Relaxed surfaces of CoAs2 (P21/c)

Miller indices refer to the conventional cell with roughly a = 5.9 Å, b = 5.8 Å, c = 5.9 Å, beta = 116.4°. A slab's termination, or an adsorbate's site, needn't be the most stable one. Unless it was free, the lattice is the bulk crystal's, which may come from another functional.

A (100) slab (16 As and 8 Co atoms), relaxed in r2SCAN:
24
Lattice="5.8472 0 0 0 5.9367 0 0 0 22.9877" pbc="T T F"
As 3.732 1.545 7.164
As 5.039 4.513 7.164
Co 5.789 2.437 7.707
Co 2.982 5.405 7.707
As 0.81 0.308 7.869
As 2.114 3.277 7.869
As 3.725 0.189 9.711
As 5.046 3.157 9.711
Co 0.008 1.009 10.043
Co 2.915 3.978 10.043
As 2.151 1.812 10.684
As 0.772 4.78 10.684
As 5.075 1.157 12.304
As 3.696 4.125 12.304
Co 2.932 1.959 12.944
Co 5.839 4.928 12.944
As 0.801 2.779 13.277
As 2.122 5.748 13.277
As 3.734 2.66 15.119
As 5.037 5.629 15.119
Co 2.865 0.531 15.28
Co 0.058 3.5 15.28
As 0.809 1.423 15.824
As 2.115 4.392 15.824

A (001) slab (16 As and 8 Co atoms), relaxed in r2SCAN with the first 12 atoms held:
24
Lattice="5.8472 0 0 0 5.8862 0 0 0 23.2846" pbc="T T F"
As 0.774 4.635 9.683
As 2.138 1.569 9.9
Co 2.93 3.732 10.122
Co 0.007 0.863 10.489
As 5.062 3.026 10.711
As 3.698 5.847 10.929
As 2.15 3.344 12.356
As 0.786 0.278 12.573
Co 5.84 2.441 12.795
Co 2.917 5.459 13.162
As 3.709 1.735 13.384
As 5.073 4.556 13.602
As 2.105 0.132 7.229
As 0.807 3 7.275
Co 0.042 5.09 7.618
Co 2.845 2.165 7.87
As 3.733 4.298 7.923
As 5.047 1.328 8.065
As 0.8 1.977 15.22
Co 3.002 1.139 15.414
As 2.114 4.892 15.361
Co 5.805 4.101 15.667
As 5.04 0.305 16.009
As 3.743 3.172 16.056

A (010) slab (16 As and 8 Co atoms), relaxed in r2SCAN:
24
Lattice="5.8862 0 0 -2.5818 5.346 0 0 0 24.3621" pbc="T T F"
As 3.03 1.771 6.97
As -1.507 4.69 7.054
Co 0.963 1.534 7.934
Co 2.437 3.737 7.945
As 4.664 0.711 8.514
As 0.225 3.624 8.523
As 1.599 0.926 9.956
As 3.373 3.364 9.968
Co 3.758 1.146 10.737
Co -0.422 4.196 10.715
As -0.037 1.971 11.492
As 1.743 4.407 11.494
As 3.034 1.734 12.868
As -1.328 4.644 12.87
Co 0.869 1.523 13.647
Co 2.467 3.819 13.625
As 4.664 0.691 14.394
As 0.308 3.599 14.406
As 1.516 0.951 15.839
As 3.373 3.384 15.848
Co 3.728 1.064 16.417
Co -0.328 4.207 16.428
As -0.216 2.017 17.308
As 1.74 4.444 17.392
